Relaxed structures from a DFT study of these cases:
- tricarbonyl(trimethylenemethane)ruthenium adsorbed on a full inhibitor layer of acetic acid (bound by AcOH → C2H3O2* + H*; 3.2 per nm²) on bare C54-TiSi2(001)
- the reaction [C2H3O2]* + Ru(tmm)(CO)3 → [C2H3O2]Ru(tmm)(CO)2* + CO (Ru(tmm)(CO)3 = tricarbonyl(trimethylenemethane)ruthenium) at a full inhibitor layer of acetic acid (bound by AcOH → C2H3O2* + H*; 3.2 per nm²) on bare C54-TiSi2(001)
- tricarbonyl(trimethylenemethane)ruthenium adsorbed on a full inhibitor layer of acetic acid (bound by AcOH → C2H3O2* + H*; 3.2 per nm²), less one molecule per cell, on bare C54-TiSi2(001)
- the reaction Ru(tmm)(CO)3 → Ru(tmm)(CO)2* + CO* (Ru(tmm)(CO)3 = tricarbonyl(trimethylenemethane)ruthenium) at a full inhibitor layer of acetic acid (bound by AcOH → C2H3O2* + H*; 3.2 per nm²), less one molecule per cell, on bare C54-TiSi2(001)
- the reaction [C2H3O2]* + Ru(tmm)(CO)3 → [C2H3O2]Ru(tmm)(CO)2* + CO (Ru(tmm)(CO)3 = tricarbonyl(trimethylenemethane)ruthenium) at a full inhibitor layer of acetic acid (bound by AcOH → C2H3O2* + H*; 3.2 per nm²), less one molecule per cell, on bare C54-TiSi2(001)

They can include metastable forms and reference structures, such as a clean host or a free molecule. Learned potentials proposed many of the starting structures, and made any amorphous part.

A slab (C15H22O11RuSi64Ti32), relaxed in r2SCAN+rVV10 with the first 48 atoms held:
145
Lattice="12.5473 0 0 -1.763 12.492 0 0 0 25" pbc="T T F"
Si 4.962 0.254 6
Ti 2.242 0.781 6
Si 12.07 1.307 6
Si 9.447 1.816 6
Ti 6.727 2.342 6
Si 4.008 2.869 6
Si 1.384 3.377 6
Ti 11.212 3.904 6
Si 8.493 4.43 6
Si 5.869 4.939 6
Ti 3.15 5.465 6
Si 0.43 5.992 6
Si 10.354 6.5 6
Ti 7.634 7.027 6
Si 4.915 7.553 6
Si 2.292 8.062 6
Ti -0.428 8.588 6
Si 9.4 9.115 6
Si 6.776 9.623 6
Ti 4.057 10.15 6
Si 1.338 10.676 6
Si -1.286 11.184 6
Ti 8.542 11.711 6
Si 5.822 12.238 6
Ti 0 0 8.127
Si 9.828 0.527 8.127
Si 7.204 1.035 8.127
Ti 4.485 1.562 8.127
Si 1.765 2.088 8.127
Si 11.689 2.596 8.127
Ti 8.97 3.123 8.127
Si 6.25 3.65 8.127
Si 3.627 4.158 8.127
Ti 0.907 4.684 8.127
Si 10.735 5.211 8.127
Si 8.112 5.719 8.127
Ti 5.392 6.246 8.127
Si 2.673 6.773 8.127
Si 0.049 7.281 8.127
Ti 9.877 7.808 8.127
Si 7.158 8.334 8.127
Si 4.534 8.842 8.127
Ti 1.815 9.369 8.127
Si -0.905 9.896 8.127
Si 9.019 10.404 8.127
Ti 6.299 10.931 8.127
Si 3.58 11.457 8.127
Si 0.956 11.965 8.127
Ti 10.776 1.54 10.221
Si -0.042 3.637 10.248
Si 9.891 4.113 10.242
Si 8.943 6.733 10.247
Si 7.184 12.025 10.229
Ti 6.274 0.032 10.317
Si 3.538 0.507 10.33
Si 0.939 0.989 10.284
Si 8.041 2.097 10.253
Si 5.454 2.602 10.27
Ti 2.693 3.131 10.281
Ti 7.162 4.701 10.261
Si 4.439 5.276 10.328
Si 1.859 5.736 10.313
Ti 11.645 6.198 10.314
Si 6.318 7.325 10.261
Ti 3.588 7.834 10.259
Si 0.838 8.363 10.303
Si 10.849 8.828 10.327
Ti 8.073 9.344 10.341
Si 5.394 9.961 10.293
Si 2.803 10.406 10.275
Ti 0.03 10.915 10.331
Si 9.806 11.467 10.254
Si 3.451 1.846 12.339
Ti 0.469 2.317 12.329
Si 10.406 2.8 12.311
Si 7.583 3.373 12.34
Si 10.874 7.462 12.343
Si 7.527 10.905 12.28
Si 11.165 0.206 12.359
Ti 4.958 3.943 12.391
Si 1.959 4.429 12.363
Ti 9.387 5.378 12.37
Si 6.696 6.028 12.378
Si 4.345 6.832 12.447
Si 3.325 9.245 12.382
Si 0.917 9.71 12.417
Si -0.839 12.068 12.388
Ti 8.591 0.894 12.457
Si 5.949 1.376 12.517
Si -0.582 4.773 12.471
Ti 1.245 7.008 12.49
Ti 5.961 8.719 12.476
Ti 10.065 10.071 12.453
Si 5.094 11.322 12.546
Ti 2.49 11.769 12.511
Si 8.512 7.801 12.553
O 2.126 1.612 13.45
H 8.336 4.214 13.512
O 3.27 4.642 13.502
H 6.159 4.927 13.535
O -0.427 7.737 13.511
H 9.693 2.047 13.55
H 10.919 5.298 13.654
C 1.913 0.177 13.953
C 3.408 6.071 13.983
C -0.188 9.167 13.962
O 11.151 9.798 13.985
O 2.152 6.591 14.103
O 1.361 12.068 14.054
O 8.524 8.169 14.354
O 6.358 8.661 14.494
Ru 6.829 0.289 14.979
C 7.457 8.403 15.04
H 0.289 0.9 15.173
C 5.22 1.331 15.21
H 3.987 10.081 15.201
C 6.657 11.72 15.227
C 1.2 0.306 15.274
C 7.872 1.866 15.314
H 5.076 5.556 15.266
C 4.105 6.048 15.319
H 1.361 8.498 15.302
C 0.448 9.092 15.324
O 4.344 1.979 15.568
O 7.612 11.184 15.57
H -0.845 11.808 15.631
H 4.25 7.077 15.652
H 0.691 10.1 15.658
C 3.865 11.04 15.706
H 2.82 11.346 15.689
O 8.383 2.754 15.834
H 1.863 0.785 15.998
H 3.469 5.523 16.037
H -0.26 8.636 16.021
C 7.581 8.299 16.516
H 7.492 7.241 16.783
H 8.565 8.639 16.831
H 6.79 8.861 17.006
C 4.501 11.133 17.043
C 6.693 0.055 17.169
H 5.911 0.73 17.516
H 4.522 9.106 17.62
H 7.613 0.234 17.724
C 4.825 10.121 17.853
H 5.383 10.286 18.768

A slab (C15H22O11RuSi64Ti32), relaxed in r2SCAN+rVV10 with the first 48 atoms held:
145
Lattice="12.5473 0 0 -1.763 12.492 0 0 0 25" pbc="T T F"
Si 4.962 0.254 6
Ti 2.242 0.781 6
Si 12.07 1.307 6
Si 9.447 1.816 6
Ti 6.727 2.342 6
Si 4.008 2.869 6
Si 1.384 3.377 6
Ti 11.212 3.904 6
Si 8.493 4.43 6
Si 5.869 4.939 6
Ti 3.15 5.465 6
Si 0.43 5.992 6
Si 10.354 6.5 6
Ti 7.634 7.027 6
Si 4.915 7.553 6
Si 2.292 8.062 6
Ti -0.428 8.588 6
Si 9.4 9.115 6
Si 6.776 9.623 6
Ti 4.057 10.15 6
Si 1.338 10.676 6
Si -1.286 11.184 6
Ti 8.542 11.711 6
Si 5.822 12.238 6
Ti 0 0 8.127
Si 9.828 0.527 8.127
Si 7.204 1.035 8.127
Ti 4.485 1.562 8.127
Si 1.765 2.088 8.127
Si 11.689 2.596 8.127
Ti 8.97 3.123 8.127
Si 6.25 3.65 8.127
Si 3.627 4.158 8.127
Ti 0.907 4.684 8.127
Si 10.735 5.211 8.127
Si 8.112 5.719 8.127
Ti 5.392 6.246 8.127
Si 2.673 6.773 8.127
Si 0.049 7.281 8.127
Ti 9.877 7.808 8.127
Si 7.158 8.334 8.127
Si 4.534 8.842 8.127
Ti 1.815 9.369 8.127
Si -0.905 9.896 8.127
Si 9.019 10.404 8.127
Ti 6.299 10.931 8.127
Si 3.58 11.457 8.127
Si 0.956 11.965 8.127
Ti 10.767 1.536 10.223
Ti 7.164 4.709 10.249
Si 5.401 9.925 10.25
Si 7.17 12.018 10.227
Ti 6.267 0.047 10.328
Si 3.539 0.508 10.34
Si 0.941 0.993 10.286
Si 8.038 2.101 10.263
Si 5.459 2.613 10.275
Ti 2.697 3.128 10.282
Si -0.047 3.633 10.251
Si 9.891 4.106 10.253
Si 4.433 5.283 10.32
Si 1.855 5.734 10.313
Ti 11.645 6.195 10.316
Si 8.948 6.731 10.251
Si 6.322 7.319 10.259
Ti 3.586 7.828 10.253
Si 0.842 8.36 10.302
Si 10.852 8.823 10.327
Ti 8.082 9.337 10.345
Si 2.794 10.398 10.279
Ti 0.031 10.917 10.333
Si 9.807 11.473 10.256
Si 3.488 1.841 12.347
Ti 0.475 2.318 12.34
Si 10.419 2.771 12.334
Si 7.54 3.382 12.316
Si 10.876 7.458 12.347
Si 7.582 10.919 12.283
Si 5.103 11.158 12.336
Si 11.18 0.222 12.362
Ti 4.946 3.961 12.386
Si 1.962 4.426 12.361
Ti 9.383 5.375 12.371
Si 6.692 6.029 12.377
Si 4.338 6.833 12.45
Si 3.303 9.204 12.388
Si 0.914 9.72 12.416
Ti 10.084 10.073 12.449
Si -0.826 12.076 12.393
Ti 8.56 0.858 12.451
Si -0.585 4.765 12.471
Ti 1.248 7.009 12.49
Ti 5.964 8.706 12.461
Ti 2.516 11.76 12.521
Si 8.52 7.799 12.569
Si 5.969 1.445 12.663
O 2.146 1.618 13.442
H 8.334 4.176 13.483
O 3.269 4.644 13.501
H 6.171 4.908 13.528
O -0.423 7.737 13.512
H 9.65 2.081 13.553
H 10.914 5.286 13.652
C 1.932 0.186 13.956
C 3.398 6.073 13.987
C -0.181 9.167 13.962
O 11.159 9.8 13.986
O 2.139 6.58 14.11
O 1.381 12.079 14.05
O 8.535 8.218 14.37
O 6.376 8.741 14.468
Ru 6.841 0.693 15.048
C 7.477 8.537 15.031
H 3.181 10.849 15.014
C 6.723 12.191 15.086
H 0.325 0.923 15.189
C 1.229 0.316 15.281
H 5.083 5.585 15.258
C 4.099 6.049 15.321
H 1.368 8.5 15.304
C 0.458 9.098 15.321
C 5.133 1.548 15.379
H 4.862 10.427 15.429
O 7.633 11.568 15.43
C 7.733 2.295 15.533
C 4.087 11.189 15.513
H 0.706 10.111 15.638
H -0.829 11.819 15.63
O 4.188 2.104 15.704
H 4.214 7.077 15.67
H 1.904 0.775 16.006
O 8.24 3.199 16.028
H 3.48 5.495 16.031
H -0.25 8.656 16.026
C 7.603 8.618 16.511
H 8.524 9.136 16.774
H 7.673 7.6 16.903
H 6.738 9.115 16.942
C 3.867 11.691 16.891
C 6.761 0.112 17.175
H 1.909 10.988 17.27
H 5.934 12.102 17.42
C 2.744 11.584 17.614
H 6.564 0.918 17.881
H 2.634 12.109 18.556

A slab (C15H22O11RuSi64Ti32), relaxed in r2SCAN+rVV10 with the first 48 atoms held:
145
Lattice="12.5473 0 0 -1.763 12.492 0 0 0 25" pbc="T T F"
Si 4.962 0.254 6
Ti 2.242 0.781 6
Si 12.07 1.307 6
Si 9.447 1.816 6
Ti 6.727 2.342 6
Si 4.008 2.869 6
Si 1.384 3.377 6
Ti 11.212 3.904 6
Si 8.493 4.43 6
Si 5.869 4.939 6
Ti 3.15 5.465 6
Si 0.43 5.992 6
Si 10.354 6.5 6
Ti 7.634 7.027 6
Si 4.915 7.553 6
Si 2.292 8.062 6
Ti -0.428 8.588 6
Si 9.4 9.115 6
Si 6.776 9.623 6
Ti 4.057 10.15 6
Si 1.338 10.676 6
Si -1.286 11.184 6
Ti 8.542 11.711 6
Si 5.822 12.238 6
Ti 0 0 8.127
Si 9.828 0.527 8.127
Si 7.204 1.035 8.127
Ti 4.485 1.562 8.127
Si 1.765 2.088 8.127
Si 11.689 2.596 8.127
Ti 8.97 3.123 8.127
Si 6.25 3.65 8.127
Si 3.627 4.158 8.127
Ti 0.907 4.684 8.127
Si 10.735 5.211 8.127
Si 8.112 5.719 8.127
Ti 5.392 6.246 8.127
Si 2.673 6.773 8.127
Si 0.049 7.281 8.127
Ti 9.877 7.808 8.127
Si 7.158 8.334 8.127
Si 4.534 8.842 8.127
Ti 1.815 9.369 8.127
Si -0.905 9.896 8.127
Si 9.019 10.404 8.127
Ti 6.299 10.931 8.127
Si 3.58 11.457 8.127
Si 0.956 11.965 8.127
Ti 10.776 1.536 10.209
Si -0.034 3.65 10.238
Si 9.87 4.13 10.236
Ti 7.173 4.698 10.247
Si 8.944 6.746 10.245
Si 6.317 7.304 10.225
Ti 3.59 7.819 10.219
Si 2.786 10.407 10.244
Si 9.8 11.468 10.24
Si 3.55 0.523 10.342
Si 0.932 0.993 10.276
Si 8.047 2.1 10.292
Si 5.485 2.596 10.324
Ti 2.695 3.136 10.293
Si 1.858 5.744 10.299
Ti 11.646 6.215 10.3
Si 0.827 8.371 10.283
Si 10.829 8.845 10.325
Si 5.387 9.947 10.271
Ti 0.026 10.929 10.326
Si 7.186 12.011 10.283
Ti 6.279 0.009 10.401
Si 4.434 5.252 10.356
Ti 8.052 9.349 10.354
Si 10.511 2.89 12.233
Si 11.156 0.174 12.328
Ti 0.506 2.336 12.313
Si 6.719 6.051 12.348
Si 10.874 7.476 12.333
Si 3.303 9.211 12.279
Si 3.504 1.838 12.368
Si 7.545 3.383 12.361
Si 1.952 4.454 12.355
Ti 9.407 5.397 12.353
Si 4.315 6.805 12.402
Ti 5.954 8.645 12.391
Si 0.903 9.712 12.4
Si 7.496 10.919 12.377
Si -0.841 12.09 12.39
Ti 8.67 0.926 12.529
Ti 4.97 3.948 12.516
Si -0.545 4.826 12.457
Ti 1.234 7.036 12.46
Ti 10.053 10.093 12.452
Ti 2.45 11.75 12.493
Si 8.527 7.815 12.55
Si 6.026 1.388 12.684
Si 5.022 11.091 12.688
O 2.137 1.631 13.448
H 9.58 2.346 13.395
H 8.376 4.211 13.484
O 3.184 4.701 13.532
H 6.202 5.138 13.545
O -0.439 7.754 13.508
H 10.947 5.323 13.641
C -0.192 9.182 13.949
C 1.906 0.208 13.955
C 3.351 6.125 13.965
O 11.152 9.825 13.97
O 2.1 6.662 14.095
O 1.349 12.088 14.064
C 9.523 0.684 14.421
O 8.527 8.193 14.359
O 6.341 8.599 14.437
C 4.246 10.973 14.53
H 3.15 11.055 14.526
H 4.427 9.907 14.717
C 5.973 2.628 14.806
O 5.105 3.434 14.787
C 7.44 8.427 15.01
Ru 7.159 1.28 15.092
H 0.283 0.942 15.176
H 5.086 5.821 15.247
C 1.196 0.353 15.274
O 10.33 0.551 15.262
C 4.063 6.184 15.294
H 1.346 8.509 15.297
C 0.445 9.119 15.312
H 6.75 11.072 15.433
H 4.073 7.228 15.611
H 0.698 10.13 15.629
H -0.851 11.86 15.647
C 4.742 11.765 15.684
H 4.66 0.33 16.046
H 1.866 0.839 15.989
H 3.501 5.591 16.02
H -0.27 8.684 16.016
C 6.098 11.712 16.012
C 5.697 0.24 16.351
C 8.118 2.13 16.47
C 7.55 8.469 16.495
H 8.355 9.147 16.781
H 7.826 7.475 16.854
H 6.61 8.781 16.942
H 6.452 12.003 16.992
O 8.656 2.764 17.266
H 5.904 0.476 17.388

A slab (C15H22O11RuSi64Ti32), relaxed in r2SCAN+rVV10 with the first 48 atoms held:
145
Lattice="12.5473 0 0 -1.763 12.492 0 0 0 25" pbc="T T F"
Si 4.962 0.254 6
Ti 2.242 0.781 6
Si 12.07 1.307 6
Si 9.447 1.816 6
Ti 6.727 2.342 6
Si 4.008 2.869 6
Si 1.384 3.377 6
Ti 11.212 3.904 6
Si 8.493 4.43 6
Si 5.869 4.939 6
Ti 3.15 5.465 6
Si 0.43 5.992 6
Si 10.354 6.5 6
Ti 7.634 7.027 6
Si 4.915 7.553 6
Si 2.292 8.062 6
Ti -0.428 8.588 6
Si 9.4 9.115 6
Si 6.776 9.623 6
Ti 4.057 10.15 6
Si 1.338 10.676 6
Si -1.286 11.184 6
Ti 8.542 11.711 6
Si 5.822 12.238 6
Ti 0 0 8.127
Si 9.828 0.527 8.127
Si 7.204 1.035 8.127
Ti 4.485 1.562 8.127
Si 1.765 2.088 8.127
Si 11.689 2.596 8.127
Ti 8.97 3.123 8.127
Si 6.25 3.65 8.127
Si 3.627 4.158 8.127
Ti 0.907 4.684 8.127
Si 10.735 5.211 8.127
Si 8.112 5.719 8.127
Ti 5.392 6.246 8.127
Si 2.673 6.773 8.127
Si 0.049 7.281 8.127
Ti 9.877 7.808 8.127
Si 7.158 8.334 8.127
Si 4.534 8.842 8.127
Ti 1.815 9.369 8.127
Si -0.905 9.896 8.127
Si 9.019 10.404 8.127
Ti 6.299 10.931 8.127
Si 3.58 11.457 8.127
Si 0.956 11.965 8.127
Ti 10.779 1.541 10.228
Si 8.059 2.096 10.235
Si -0.045 3.647 10.235
Si 9.91 4.125 10.221
Si 8.945 6.731 10.249
Si 6.323 7.305 10.246
Si 9.815 11.457 10.247
Si 7.189 11.995 10.23
Ti 6.275 0.013 10.268
Si 0.937 0.99 10.282
Si 5.448 2.623 10.261
Ti 2.694 3.12 10.31
Ti 7.187 4.696 10.258
Si 1.873 5.738 10.304
Ti 11.649 6.205 10.306
Ti 3.596 7.832 10.254
Si 0.837 8.379 10.299
Si 10.852 8.828 10.327
Ti 8.076 9.324 10.333
Si 5.388 9.946 10.276
Si 2.784 10.433 10.298
Ti 0.03 10.918 10.336
Si 3.574 0.505 10.386
Si 4.456 5.253 10.394
Si 11.145 0.18 12.338
Si 6.21 1.337 12.343
Ti 0.404 2.32 12.316
Si 10.364 2.826 12.32
Si 7.709 3.392 12.322
Si 1.908 4.453 12.345
Si 10.866 7.465 12.337
Si 7.552 10.879 12.287
Ti 8.661 0.89 12.435
Si 3.238 1.802 12.408
Ti 9.401 5.372 12.365
Si 6.699 6.035 12.391
Ti 5.969 8.698 12.437
Si 3.359 9.264 12.365
Si 0.948 9.728 12.446
Si -0.885 12.044 12.379
Si -0.59 4.774 12.459
Si 4.302 6.881 12.464
Ti 1.234 7.032 12.479
Ti 10.042 10.046 12.455
Si 5.129 11.291 12.504
Ti 4.989 3.77 12.597
Si 8.508 7.785 12.586
Ti 2.506 11.803 12.646
O 1.938 1.611 13.505
C 4.815 1.812 13.493
H 8.339 4.289 13.55
O 3.19 4.67 13.473
O -0.432 7.74 13.501
H 9.766 1.986 13.6
H 6.122 5.128 13.579
H 10.94 5.304 13.656
C 1.76 0.09 14.008
C 3.372 6.056 13.976
C -0.189 9.16 13.967
O 11.151 9.797 13.966
O 2.126 6.619 14.089
O 1.196 12.03 14.129
O 4.931 2.834 14.366
O 8.51 8.2 14.378
O 6.342 8.692 14.465
Ru 6.593 0.194 14.612
H 2.743 10.767 14.807
C 7.432 8.47 15.038
H 4.277 9.922 15.126
H 0.087 0.801 15.17
C 7.306 1.874 15.241
C 3.741 10.865 15.241
C 1.008 0.231 15.303
H 4.985 5.446 15.292
C 4.048 5.999 15.323
H 1.332 8.486 15.336
C 0.413 9.071 15.344
C 6.327 11.857 15.271
H 4.24 7.019 15.661
H 0.636 10.075 15.704
O 7.286 11.362 15.682
H -1.017 11.732 15.672
O 7.719 2.768 15.828
H 1.645 0.736 16.032
H 4.468 0.742 15.997
H 3.37 5.508 16.024
H -0.308 8.596 16.014
C 5.393 0.374 16.445
C 7.532 8.46 16.521
C 3.69 11.412 16.623
H 7.598 7.419 16.849
H 8.446 8.962 16.834
H 6.661 8.932 16.967
H 5.736 1 17.265
H 4.085 9.655 17.73
C 3.951 10.731 17.748
H 4.042 11.236 18.703

A slab (C15H22O11RuSi64Ti32), relaxed in r2SCAN+rVV10 with the first 48 atoms held:
145
Lattice="12.5473 0 0 -1.763 12.492 0 0 0 25" pbc="T T F"
Si 4.962 0.254 6
Ti 2.242 0.781 6
Si 12.07 1.307 6
Si 9.447 1.816 6
Ti 6.727 2.342 6
Si 4.008 2.869 6
Si 1.384 3.377 6
Ti 11.212 3.904 6
Si 8.493 4.43 6
Si 5.869 4.939 6
Ti 3.15 5.465 6
Si 0.43 5.992 6
Si 10.354 6.5 6
Ti 7.634 7.027 6
Si 4.915 7.553 6
Si 2.292 8.062 6
Ti -0.428 8.588 6
Si 9.4 9.115 6
Si 6.776 9.623 6
Ti 4.057 10.15 6
Si 1.338 10.676 6
Si -1.286 11.184 6
Ti 8.542 11.711 6
Si 5.822 12.238 6
Ti 0 0 8.127
Si 9.828 0.527 8.127
Si 7.204 1.035 8.127
Ti 4.485 1.562 8.127
Si 1.765 2.088 8.127
Si 11.689 2.596 8.127
Ti 8.97 3.123 8.127
Si 6.25 3.65 8.127
Si 3.627 4.158 8.127
Ti 0.907 4.684 8.127
Si 10.735 5.211 8.127
Si 8.112 5.719 8.127
Ti 5.392 6.246 8.127
Si 2.673 6.773 8.127
Si 0.049 7.281 8.127
Ti 9.877 7.808 8.127
Si 7.158 8.334 8.127
Si 4.534 8.842 8.127
Ti 1.815 9.369 8.127
Si -0.905 9.896 8.127
Si 9.019 10.404 8.127
Ti 6.299 10.931 8.127
Si 3.58 11.457 8.127
Si 0.956 11.965 8.127
Ti 10.77 1.542 10.236
Si -0.051 3.642 10.247
Si 9.9 4.118 10.238
Si 6.329 7.304 10.239
Ti 3.587 7.818 10.213
Si 5.387 9.901 10.234
Ti 6.284 0.029 10.268
Si 0.942 0.997 10.299
Si 8.043 2.09 10.262
Si 5.413 2.646 10.262
Ti 2.674 3.148 10.291
Ti 7.168 4.695 10.277
Si 1.864 5.748 10.311
Ti 11.641 6.206 10.32
Si 8.945 6.743 10.255
Si 0.822 8.376 10.28
Si 10.835 8.832 10.325
Si 2.772 10.434 10.293
Ti 0.021 10.932 10.334
Si 9.817 11.476 10.252
Si 7.188 12.013 10.252
Si 3.559 0.497 10.369
Si 4.429 5.266 10.367
Ti 8.074 9.345 10.365
Si 11.231 0.215 12.347
Si 5.862 1.473 12.308
Si 3.416 1.887 12.347
Ti 0.46 2.333 12.336
Si 10.368 2.797 12.334
Si 10.866 7.473 12.348
Si 3.24 9.136 12.3
Si 7.606 10.93 12.336
Si 5.119 11.143 12.297
Si 7.675 3.393 12.359
Si 1.928 4.468 12.366
Ti 9.399 5.382 12.375
Si 6.718 6.053 12.378
Si 4.322 6.82 12.408
Ti 5.952 8.674 12.418
Si 0.85 9.748 12.427
Si -0.719 12.094 12.437
Ti 8.565 0.877 12.48
Ti 4.981 3.936 12.486
Si -0.599 4.766 12.474
Ti 1.219 7.058 12.478
Ti 10.125 10.108 12.455
Si 8.515 7.818 12.582
Ti 2.597 11.671 12.712
O 2.139 1.692 13.506
O 3.203 4.695 13.527
H 6.152 5.127 13.546
O -0.451 7.747 13.537
H 9.72 1.993 13.593
H 8.318 4.282 13.579
H 10.921 5.308 13.665
C 3.358 6.12 13.96
C -0.214 9.175 13.986
O 11.123 9.804 14.045
C 1.972 0.29 14.057
O 2.098 6.64 14.093
C 3.473 10.514 14.232
O 1.447 12.273 14.338
O 8.513 8.256 14.378
O 6.34 8.734 14.423
O 7.557 0.513 14.818
H 0.096 0.815 14.976
O 5.121 3.506 14.969
C 7.441 8.599 15.002
C 6.433 0.475 15.146
H 5.104 5.879 15.241
O 3.857 9.931 15.165
C 1.086 0.451 15.265
C 4.807 2.433 15.294
C 4.072 6.217 15.287
H 1.364 8.52 15.306
C 0.452 9.114 15.335
H 4.058 7.269 15.577
H 0.7 10.132 15.64
H -0.803 11.98 15.76
H 1.542 1.171 15.945
Ru 4.767 0.705 15.957
H 3.525 5.63 16.03
H -0.246 8.673 16.052
C 7.561 8.831 16.469
H 8.408 9.49 16.661
H 6.639 9.253 16.86
H 7.772 7.88 16.962
H 2.279 10.774 17.324
H 4.083 11.063 17.543
C 3.09 11.481 17.455
H 2.463 0.16 17.644
C 3.308 0.832 17.724
C 5.674 1.207 17.84
C 4.586 0.274 17.991
H 6.688 0.842 17.952
H 3.095 1.847 18.035
H 5.518 2.237 18.138

A slab (C14H22O10RuSi64Ti32), relaxed in r2SCAN+rVV10 with the first 48 atoms held:
143
Lattice="12.5473 0 0 -1.763 12.492 0 0 0 25" pbc="T T F"
Si 4.962 0.254 6
Ti 2.242 0.781 6
Si 12.07 1.307 6
Si 9.447 1.816 6
Ti 6.727 2.342 6
Si 4.008 2.869 6
Si 1.384 3.377 6
Ti 11.212 3.904 6
Si 8.493 4.43 6
Si 5.869 4.939 6
Ti 3.15 5.465 6
Si 0.43 5.992 6
Si 10.354 6.5 6
Ti 7.634 7.027 6
Si 4.915 7.553 6
Si 2.292 8.062 6
Ti -0.428 8.588 6
Si 9.4 9.115 6
Si 6.776 9.623 6
Ti 4.057 10.15 6
Si 1.338 10.676 6
Si -1.286 11.184 6
Ti 8.542 11.711 6
Si 5.822 12.238 6
Ti 0 0 8.127
Si 9.828 0.527 8.127
Si 7.204 1.035 8.127
Ti 4.485 1.562 8.127
Si 1.765 2.088 8.127
Si 11.689 2.596 8.127
Ti 8.97 3.123 8.127
Si 6.25 3.65 8.127
Si 3.627 4.158 8.127
Ti 0.907 4.684 8.127
Si 10.735 5.211 8.127
Si 8.112 5.719 8.127
Ti 5.392 6.246 8.127
Si 2.673 6.773 8.127
Si 0.049 7.281 8.127
Ti 9.877 7.808 8.127
Si 7.158 8.334 8.127
Si 4.534 8.842 8.127
Ti 1.815 9.369 8.127
Si -0.905 9.896 8.127
Si 9.019 10.404 8.127
Ti 6.299 10.931 8.127
Si 3.58 11.457 8.127
Si 0.956 11.965 8.127
Ti 10.767 1.534 10.236
Si 5.404 2.664 10.229
Si 9.893 4.113 10.246
Si 5.42 9.878 10.223
Si 7.184 12.007 10.248
Ti 6.268 0.047 10.303
Si 3.55 0.528 10.323
Si 0.935 0.989 10.3
Si 8.048 2.099 10.26
Ti 2.662 3.145 10.281
Si -0.057 3.635 10.257
Ti 7.162 4.705 10.273
Si 4.418 5.293 10.323
Si 1.852 5.74 10.315
Ti 11.642 6.197 10.318
Si 8.941 6.74 10.254
Si 6.326 7.305 10.258
Ti 3.579 7.831 10.251
Si 0.837 8.368 10.306
Si 10.852 8.831 10.324
Si 2.79 10.39 10.284
Ti 0.043 10.92 10.347
Si 9.811 11.477 10.255
Ti 8.085 9.341 10.36
Si 5.811 1.57 12.318
Si 3.388 1.894 12.319
Si 10.411 2.782 12.341
Si 7.614 3.389 12.345
Si 10.854 7.461 12.336
Si 7.582 10.913 12.329
Si 5.078 11.062 12.259
Si 11.225 0.227 12.368
Ti 0.466 2.316 12.352
Ti 4.936 3.979 12.388
Si 1.936 4.44 12.374
Ti 9.379 5.376 12.376
Si 6.676 6.031 12.39
Si 4.311 6.826 12.439
Si 3.304 9.197 12.403
Si 0.925 9.719 12.435
Ti 10.112 10.102 12.444
Si -0.733 12.076 12.43
Ti 8.548 0.866 12.467
Si -0.596 4.773 12.477
Ti 1.221 7.001 12.486
Ti 5.952 8.676 12.454
Ti 2.539 11.794 12.48
Si 8.507 7.809 12.572
O 2.172 1.649 13.544
O 3.244 4.649 13.526
O -0.453 7.729 13.51
H 9.667 2.058 13.557
H 8.312 4.215 13.561
H 6.12 4.965 13.555
H 10.9 5.305 13.658
C 2.012 0.237 14.024
C 3.377 6.083 13.986
C -0.201 9.139 13.967
O 11.152 9.798 14.006
O 2.118 6.597 14.114
O 1.505 12.156 14.165
O 8.514 8.229 14.383
O 6.348 8.75 14.487
O 7.669 0.635 14.572
C 6.513 0.458 14.763
C 7.457 8.559 15.036
H 0.304 0.838 15.174
C 1.252 0.317 15.32
H 5.055 5.612 15.279
C 4.085 6.106 15.317
H 1.274 8.374 15.338
C 0.408 9.033 15.337
Ru 4.927 0.104 15.648
H 4.231 7.15 15.603
H 0.703 10.031 15.65
H -0.73 11.803 15.68
H 2.896 9.749 15.762
H 4.678 10.175 15.837
C 4.479 1.927 15.937
H -0.345 8.639 16.026
H 1.846 0.856 16.063
H 3.455 5.611 16.058
C 3.659 10.44 16.092
O 4.296 3.024 16.221
C 7.604 8.685 16.515
H 8.52 9.227 16.751
H 7.703 7.682 16.937
H 6.736 9.172 16.951
H 1.25 11.086 17.184
C 3.415 11.273 17.223
H 5.431 12.099 17.193
C 2.083 11.722 17.448
C 4.392 12.314 17.411
H 5.985 0.559 18.186
H 1.905 12.444 18.235
